Relaxed structures from a DFT study of one Na atom on free-standing monolayer h-BN with a 21.8° tilt boundary of pentagons and heptagons, with N-N bonds

They can include metastable forms and reference structures, such as a clean host or a free molecule. Learned potentials proposed many of the starting structures, and made any amorphous part.

A slab (48 B, 48 N and 1 Na atoms, net moment 1 μB), relaxed in r2SCAN+rVV10:
97
Lattice="13.253 0 0 0 19.338 0 0 0 14" pbc="T T F"
N 2.925 19.322 5.103
N 9.55 19.322 5.094
B 3.788 1.092 5.224
B 10.412 1.092 5.21
B 3.788 18.217 5.247
B 10.413 18.216 5.235
N 5.161 0.7 5.278
N 11.787 0.7 5.263
N 5.16 18.609 5.292
N 11.787 18.609 5.278
N 3.296 2.382 5.445
N 9.922 2.383 5.432
B 1.53 19.324 5.361
B 8.156 19.324 5.363
N 0.961 1.348 5.505
N 7.588 1.348 5.509
B 6.178 1.669 5.502
B 12.805 1.67 5.493
N 3.296 16.931 5.491
N 9.922 16.93 5.481
B 6.178 17.643 5.53
B 12.805 17.642 5.523
N 0.961 17.964 5.529
N 7.588 17.964 5.533
B 1.87 2.509 5.594
B 8.496 2.509 5.592
B 1.87 16.805 5.637
B 8.496 16.805 5.635
N 5.683 3.046 5.692
N 12.31 3.047 5.679
B 4.271 3.392 5.723
B 10.897 3.393 5.711
N 5.684 16.269 5.738
N 12.31 16.268 5.729
B 4.271 15.923 5.773
B 10.897 15.922 5.765
N 1.4 3.843 5.876
N 8.027 3.843 5.876
B 6.615 4.119 5.937
B 13.241 4.121 5.93
N 1.4 15.472 5.928
N 8.027 15.473 5.929
N 3.79 4.707 6.047
N 10.416 4.708 6.038
B 6.615 15.196 5.988
B 13.241 15.195 5.983
B 2.354 4.909 6.116
B 8.98 4.91 6.113
N 3.79 14.609 6.101
N 10.416 14.608 6.096
N 6.146 5.46 6.229
N 12.773 5.461 6.223
B 2.354 14.406 6.17
B 8.98 14.406 6.169
B 4.741 5.77 6.292
B 11.367 5.771 6.286
B 4.741 13.545 6.342
B 11.367 13.544 6.338
N 6.146 13.856 6.281
N 12.773 13.855 6.277
N 1.874 6.217 6.469
N 8.501 6.216 6.469
B 0.453 6.514 6.515
B 7.08 6.514 6.518
N 1.875 13.098 6.522
N 8.501 13.098 6.521
N 4.277 7.108 6.597
N 10.903 7.108 6.593
N 4.277 12.205 6.638
N 10.903 12.205 6.634
B 0.453 12.8 6.562
B 7.08 12.8 6.564
B 2.849 7.238 6.762
B 9.475 7.238 6.76
N 6.596 7.864 6.821
N 13.222 7.864 6.817
B 5.186 8.249 6.79
B 11.813 8.249 6.787
B 5.186 11.062 6.814
B 11.813 11.062 6.81
N 13.222 11.447 6.849
B 2.849 12.074 6.803
B 9.476 12.074 6.8
N 4.637 9.654 6.936
N 11.264 9.654 6.932
N 6.596 11.447 6.851
B 0.966 8.823 7.149
N 2.364 8.477 7.207
N 8.991 8.477 7.207
B 7.593 8.823 7.15
B 3.196 9.653 7.163
B 9.823 9.653 7.161
B 0.966 10.483 7.166
B 7.593 10.482 7.166
N 2.364 10.828 7.232
N 8.991 10.828 7.231
Na 11.513 0.201 8.906

A slab (48 B, 48 N and 1 Na atoms, net moment 1 μB), relaxed in r2SCAN+rVV10:
97
Lattice="13.253 0 0 0 19.338 0 0 0 14" pbc="T T F"
N 2.947 0.002 5.198
N 9.572 0.002 5.188
B 3.81 1.108 5.337
B 10.434 1.109 5.323
B 3.81 18.233 5.322
B 10.434 18.232 5.312
N 5.183 0.715 5.383
N 11.808 0.716 5.373
N 5.183 18.625 5.374
N 11.808 18.625 5.366
B 1.552 0.001 5.455
B 8.178 0.001 5.457
N 3.318 16.943 5.546
N 9.944 16.942 5.539
N 0.983 1.362 5.617
N 7.61 1.361 5.621
B 6.2 1.683 5.618
B 12.827 1.685 5.612
N 3.318 2.395 5.575
N 9.944 2.397 5.562
B 6.2 17.656 5.6
B 12.827 17.654 5.595
N 0.983 17.977 5.602
N 7.61 17.977 5.607
B 1.893 2.522 5.721
B 8.518 2.521 5.719
B 1.893 16.816 5.695
B 8.518 16.816 5.695
N 5.705 3.057 5.822
N 12.332 3.059 5.811
B 10.919 3.405 5.845
B 4.293 15.933 5.823
B 10.919 15.932 5.817
N 5.705 16.279 5.792
N 12.332 16.278 5.784
B 4.293 3.403 5.856
N 1.422 3.854 6.011
N 8.049 3.854 6.01
B 0.011 15.205 6.034
B 6.637 15.206 6.039
N 1.422 15.482 5.978
N 8.049 15.482 5.979
B 0.011 4.132 6.065
B 6.637 4.13 6.07
N 3.812 14.618 6.147
N 10.438 14.618 6.144
N 3.812 4.718 6.183
N 10.438 4.718 6.176
B 9.002 4.92 6.25
B 2.376 14.416 6.218
B 9.002 14.416 6.218
B 2.376 4.92 6.252
N 6.168 13.865 6.331
N 12.795 13.865 6.328
N 6.168 5.471 6.363
N 12.795 5.471 6.359
B 4.763 5.782 6.425
B 11.389 5.782 6.42
B 4.763 13.555 6.393
B 11.389 13.555 6.391
N 1.897 6.228 6.604
N 8.523 6.228 6.603
B 0.475 6.526 6.646
B 7.102 6.526 6.647
B 0.475 12.811 6.619
B 7.102 12.811 6.62
N 1.897 13.109 6.572
N 8.523 13.109 6.573
N 4.299 7.12 6.722
N 10.925 7.12 6.719
N 4.299 12.217 6.697
N 10.925 12.218 6.696
B 2.871 7.252 6.887
B 9.498 7.252 6.886
N 6.618 7.879 6.938
N 13.245 7.879 6.937
B 5.208 8.264 6.902
B 11.835 8.264 6.9
B 5.208 11.076 6.888
B 11.835 11.076 6.887
N 6.618 11.461 6.921
N 13.245 11.461 6.92
B 2.871 12.087 6.863
B 9.498 12.087 6.863
N 4.659 9.67 7.029
N 11.286 9.67 7.028
B 0.988 10.501 7.248
B 7.615 10.501 7.249
N 2.386 8.495 7.321
N 9.013 8.495 7.321
B 0.988 8.841 7.257
B 7.615 8.841 7.258
B 3.218 9.671 7.257
B 9.845 9.671 7.257
N 2.386 10.847 7.308
N 9.013 10.847 7.308
Na 11.537 19.323 8.811

A slab (48 B, 48 N and 1 Na atoms, net moment 1 μB), relaxed in r2SCAN+rVV10:
97
Lattice="13.253 0 0 0 19.338 0 0 0 14" pbc="T T F"
Na 12.175 19.318 4.609
N 2.94 -0.002 7.268
N 9.565 -0.002 7.261
N 5.176 0.714 7.442
N 11.805 0.717 7.393
B 3.803 1.106 7.39
B 10.425 1.108 7.375
B 3.803 18.23 7.404
B 10.425 18.228 7.389
N 11.805 18.619 7.401
B 1.546 -0.001 7.524
B 8.169 -0.001 7.53
N 5.176 18.623 7.451
N 3.311 2.396 7.617
N 9.937 2.393 7.621
N 3.311 16.943 7.644
N 9.937 16.946 7.649
N 0.976 1.361 7.679
N 7.603 1.36 7.682
B 6.192 1.682 7.671
B 12.823 1.687 7.661
B 6.192 17.656 7.688
B 12.823 17.652 7.679
N 0.976 17.977 7.694
N 7.603 17.978 7.696
B 1.887 2.523 7.768
B 8.511 2.52 7.772
B 1.887 16.816 7.793
B 8.511 16.819 7.798
N 5.699 3.058 7.864
N 12.325 3.057 7.864
B 4.286 3.405 7.893
B 10.912 3.404 7.896
B 4.286 15.935 7.925
B 10.913 15.937 7.928
N 5.699 16.282 7.892
N 12.325 16.284 7.893
N 1.416 3.856 8.051
N 8.042 3.854 8.056
B 0.005 4.133 8.11
B 6.63 4.132 8.111
B 0.005 15.208 8.142
B 6.63 15.209 8.143
N 1.416 15.485 8.084
N 8.043 15.487 8.089
N 3.805 4.72 8.218
N 10.432 4.718 8.222
B 2.37 4.923 8.288
B 8.996 4.921 8.292
B 2.37 14.418 8.323
B 8.996 14.42 8.328
N 3.805 14.621 8.253
N 10.432 14.624 8.258
N 6.162 5.472 8.403
N 12.788 5.472 8.403
N 6.162 13.869 8.436
N 12.788 13.869 8.436
B 4.756 5.784 8.463
B 11.383 5.783 8.465
B 4.756 13.557 8.495
B 11.383 13.558 8.497
N 1.89 6.23 8.643
N 8.517 6.228 8.645
B 0.469 6.527 8.69
B 7.096 6.526 8.691
B 0.469 12.813 8.719
B 7.096 12.814 8.72
N 1.89 13.111 8.675
N 8.517 13.112 8.678
N 4.293 7.121 8.768
N 10.919 7.12 8.768
N 4.293 12.218 8.793
N 10.919 12.219 8.793
B 2.865 7.252 8.932
B 9.491 7.251 8.933
N 6.612 7.877 8.99
N 13.238 7.877 8.989
B 5.202 8.263 8.958
B 11.829 8.262 8.957
B 5.202 11.075 8.972
B 11.829 11.075 8.971
N 6.612 11.461 9.01
N 13.238 11.461 9.008
B 2.865 12.087 8.958
B 9.491 12.088 8.959
N 4.653 9.668 9.099
N 11.28 9.668 9.098
B 0.982 8.838 9.316
B 7.608 8.838 9.316
B 3.212 9.667 9.326
B 9.839 9.667 9.325
B 0.982 10.497 9.326
B 7.608 10.497 9.326
N 2.38 8.491 9.376
N 9.007 8.491 9.375
N 2.38 10.843 9.391
N 9.007 10.843 9.39

A slab (48 B, 48 N and 1 Na atoms, net moment 1 μB), relaxed in r2SCAN+rVV10:
97
Lattice="13.253 0 0 0 19.338 0 0 0 14" pbc="T T F"
Na 5.509 19.324 4.608
N 2.893 19.323 7.267
N 9.52 19.323 7.281
N 5.133 0.703 7.406
B 3.753 1.093 7.388
B 10.383 1.091 7.407
B 3.753 18.214 7.39
B 10.383 18.216 7.408
N 5.133 18.605 7.407
N 11.756 0.699 7.455
N 11.756 18.608 7.456
B 1.496 19.323 7.536
B 8.127 19.323 7.536
N 3.265 2.378 7.639
N 9.891 2.38 7.639
N 3.265 16.93 7.641
N 9.891 16.928 7.642
N 0.93 1.345 7.694
N 7.556 1.346 7.697
B 6.15 1.671 7.679
B 12.773 1.667 7.685
B 6.15 17.636 7.68
B 12.773 17.641 7.687
N 0.93 17.963 7.695
N 7.556 17.962 7.698
B 1.838 2.505 7.789
B 8.467 2.507 7.79
B 1.838 16.803 7.791
B 8.467 16.801 7.792
N 5.653 3.041 7.885
N 12.279 3.043 7.883
B 4.24 3.388 7.917
B 10.867 3.389 7.915
B 4.24 15.92 7.919
B 10.867 15.919 7.919
N 5.653 16.267 7.888
N 12.279 16.265 7.886
N 1.37 3.838 8.075
N 7.996 3.84 8.075
B 6.585 4.116 8.133
B 13.21 4.116 8.131
B 6.585 15.192 8.136
B 13.21 15.192 8.134
N 1.37 15.47 8.078
N 7.996 15.468 8.078
N 3.759 4.702 8.243
N 10.386 4.704 8.241
N 3.759 14.606 8.247
N 10.386 14.604 8.245
B 2.323 4.905 8.313
B 8.95 4.906 8.312
B 2.323 14.403 8.316
B 8.95 14.402 8.316
N 6.115 5.455 8.425
N 12.742 5.456 8.423
N 6.115 13.853 8.428
N 12.742 13.852 8.426
B 4.71 5.766 8.486
B 11.337 5.768 8.484
B 4.71 13.541 8.489
B 11.337 13.54 8.487
N 1.844 6.213 8.665
N 8.47 6.213 8.665
B 0.423 6.511 8.709
B 7.05 6.511 8.71
B 0.423 12.797 8.712
B 7.05 12.797 8.713
N 1.844 13.096 8.668
N 8.47 13.095 8.669
N 4.246 7.104 8.786
N 10.873 7.105 8.786
N 4.246 12.203 8.788
N 10.873 12.202 8.788
B 2.818 7.236 8.95
B 9.445 7.236 8.951
N 6.565 7.862 9.005
N 13.192 7.863 9.005
B 5.156 8.248 8.97
B 11.782 8.248 8.971
B 5.156 11.06 8.972
B 11.782 11.06 8.972
N 6.566 11.445 9.008
N 13.192 11.445 9.007
B 2.818 12.072 8.953
B 9.445 12.071 8.954
N 4.607 9.654 9.105
N 11.233 9.654 9.106
B 0.935 8.824 9.327
B 7.562 8.824 9.328
B 3.166 9.654 9.332
B 9.792 9.654 9.334
B 0.936 10.483 9.329
B 7.562 10.483 9.33
N 2.334 8.478 9.388
N 8.96 8.478 9.39
N 2.334 10.83 9.39
N 8.96 10.829 9.392

A slab (48 B, 48 N and 1 Na atoms, net moment 1 μB), relaxed in r2SCAN+rVV10:
97
Lattice="13.253 0 0 0 19.338 0 0 0 14" pbc="T T F"
Na 12.422 15.764 4.489
N 2.919 0.009 7.384
N 9.546 0.009 7.385
B 3.782 1.117 7.508
B 10.409 1.117 7.508
B 3.782 18.241 7.519
B 10.409 18.242 7.527
B 1.526 0.011 7.649
B 8.151 0.01 7.645
N 5.155 0.724 7.557
N 11.782 0.725 7.562
N 5.155 18.633 7.564
N 11.782 18.635 7.575
N 3.291 2.406 7.736
N 9.917 2.407 7.733
N 0.957 1.373 7.799
N 7.583 1.372 7.794
B 6.173 1.693 7.785
B 12.8 1.694 7.789
N 3.29 16.954 7.761
N 9.917 16.956 7.771
B 6.172 17.666 7.801
B 12.8 17.67 7.815
N 0.957 17.989 7.818
N 7.582 17.988 7.809
B 1.865 2.533 7.888
B 8.492 2.533 7.884
B 1.865 16.829 7.914
B 8.49 16.829 7.913
N 5.678 3.07 7.979
N 12.305 3.07 7.98
B 4.266 3.416 8.012
B 10.892 3.416 8.011
B 4.266 15.945 8.04
N 5.678 16.291 8.004
N 12.305 16.293 8.018
B 10.891 15.947 8.054
N 1.395 3.867 8.17
N 8.022 3.867 8.167
B 6.61 4.143 8.226
B 13.236 4.144 8.227
N 1.395 15.496 8.209
N 8.021 15.495 8.2
N 3.785 4.731 8.337
N 10.411 4.731 8.336
B 6.609 15.218 8.255
B 13.238 15.219 8.269
B 2.349 4.933 8.408
B 8.975 4.933 8.407
B 2.349 14.429 8.443
B 8.974 14.429 8.443
N 3.785 14.631 8.369
N 10.411 14.633 8.379
N 6.141 5.484 8.519
N 12.768 5.484 8.52
N 6.141 13.877 8.547
B 4.736 5.794 8.582
B 11.362 5.795 8.582
B 4.736 13.567 8.61
B 11.362 13.568 8.619
N 12.768 13.88 8.56
N 1.87 6.24 8.763
N 8.496 6.24 8.762
B 0.449 6.538 8.809
B 7.075 6.537 8.809
B 0.449 12.823 8.84
B 7.075 12.823 8.834
N 1.87 13.121 8.795
N 8.496 13.121 8.792
N 4.272 7.132 8.887
N 10.898 7.132 8.887
N 4.272 12.228 8.909
N 10.898 12.229 8.913
B 2.844 7.262 9.053
B 9.47 7.262 9.052
N 6.591 7.888 9.109
N 13.218 7.888 9.11
B 5.181 8.273 9.077
B 11.808 8.273 9.077
B 5.181 11.085 9.089
B 11.808 11.086 9.092
N 6.591 11.47 9.126
N 13.218 11.471 9.13
B 2.844 12.097 9.076
B 9.47 12.097 9.076
N 4.632 9.679 9.218
N 11.259 9.679 9.219
B 0.961 8.848 9.438
B 7.587 8.848 9.437
B 3.191 9.678 9.447
B 9.818 9.678 9.446
B 0.961 10.508 9.448
B 7.587 10.507 9.446
N 2.36 8.502 9.497
N 8.986 8.502 9.496
N 2.36 10.854 9.511
N 8.986 10.854 9.51

A slab (48 B and 48 N atoms), relaxed in r2SCAN+rVV10:
96
Lattice="13.253 0 0 0 19.338 0 0 0 14" pbc="T T F"
N 2.945 0.002 5.931
N 9.572 0.002 5.951
N 5.181 0.716 6.112
N 11.808 0.715 6.134
B 3.808 1.108 6.067
B 10.435 1.107 6.09
B 3.808 18.232 6.053
B 10.435 18.233 6.075
N 5.181 18.625 6.104
N 11.808 18.625 6.125
B 1.551 0.001 6.198
B 8.177 0.001 6.206
N 3.316 2.396 6.306
N 9.943 2.394 6.329
N 3.316 16.942 6.279
N 9.943 16.943 6.299
B 6.198 17.655 6.335
B 12.825 17.656 6.347
N 0.983 1.361 6.365
N 7.607 1.361 6.367
B 6.198 1.683 6.353
B 12.825 1.682 6.365
B 1.891 16.816 6.434
B 8.517 16.817 6.444
N 0.983 17.977 6.35
N 7.607 17.977 6.351
B 1.891 2.522 6.46
B 8.517 2.52 6.471
N 5.704 16.278 6.525
N 12.33 16.28 6.54
N 5.704 3.059 6.554
N 12.331 3.057 6.57
B 4.291 3.405 6.587
B 10.918 3.403 6.607
B 4.291 15.932 6.555
B 10.918 15.934 6.573
N 1.421 15.481 6.718
N 8.047 15.482 6.723
N 1.421 3.855 6.751
N 8.047 3.854 6.757
B 0.009 4.131 6.815
B 6.635 4.131 6.808
B 0.009 15.205 6.781
B 6.635 15.205 6.775
N 3.81 4.72 6.915
N 10.437 4.717 6.933
N 3.81 14.616 6.88
N 10.437 14.618 6.895
B 2.374 4.921 6.988
B 9 4.92 7
B 2.374 14.415 6.954
B 9 14.416 6.964
N 6.166 5.472 7.1
N 12.793 5.471 7.108
B 4.761 13.553 7.128
B 11.387 13.555 7.14
N 6.166 13.864 7.067
N 12.793 13.865 7.075
B 4.761 5.783 7.159
B 11.387 5.782 7.173
N 1.895 6.229 7.343
N 1.895 13.108 7.312
N 8.521 13.109 7.318
N 8.521 6.228 7.351
B 0.474 6.527 7.391
B 7.1 6.526 7.39
N 4.297 12.216 7.435
N 10.923 12.218 7.446
B 0.474 12.811 7.363
B 7.1 12.811 7.361
N 4.297 7.122 7.459
N 10.923 7.12 7.47
B 2.869 7.253 7.627
B 9.495 7.252 7.635
B 5.207 8.264 7.642
B 11.833 8.264 7.649
B 5.207 11.076 7.628
B 11.833 11.076 7.635
B 2.869 12.087 7.603
B 9.495 12.087 7.611
N 6.616 7.879 7.681
N 13.243 7.879 7.684
N 6.616 11.461 7.663
N 13.243 11.461 7.666
N 4.657 9.67 7.77
N 11.284 9.67 7.777
B 0.987 8.842 8.002
B 7.612 8.842 8.003
B 3.217 9.671 7.999
B 9.843 9.671 8.006
B 0.987 10.501 7.993
B 7.612 10.501 7.994
N 2.385 8.495 8.064
N 9.011 8.495 8.069
N 2.385 10.848 8.051
N 9.011 10.848 8.055
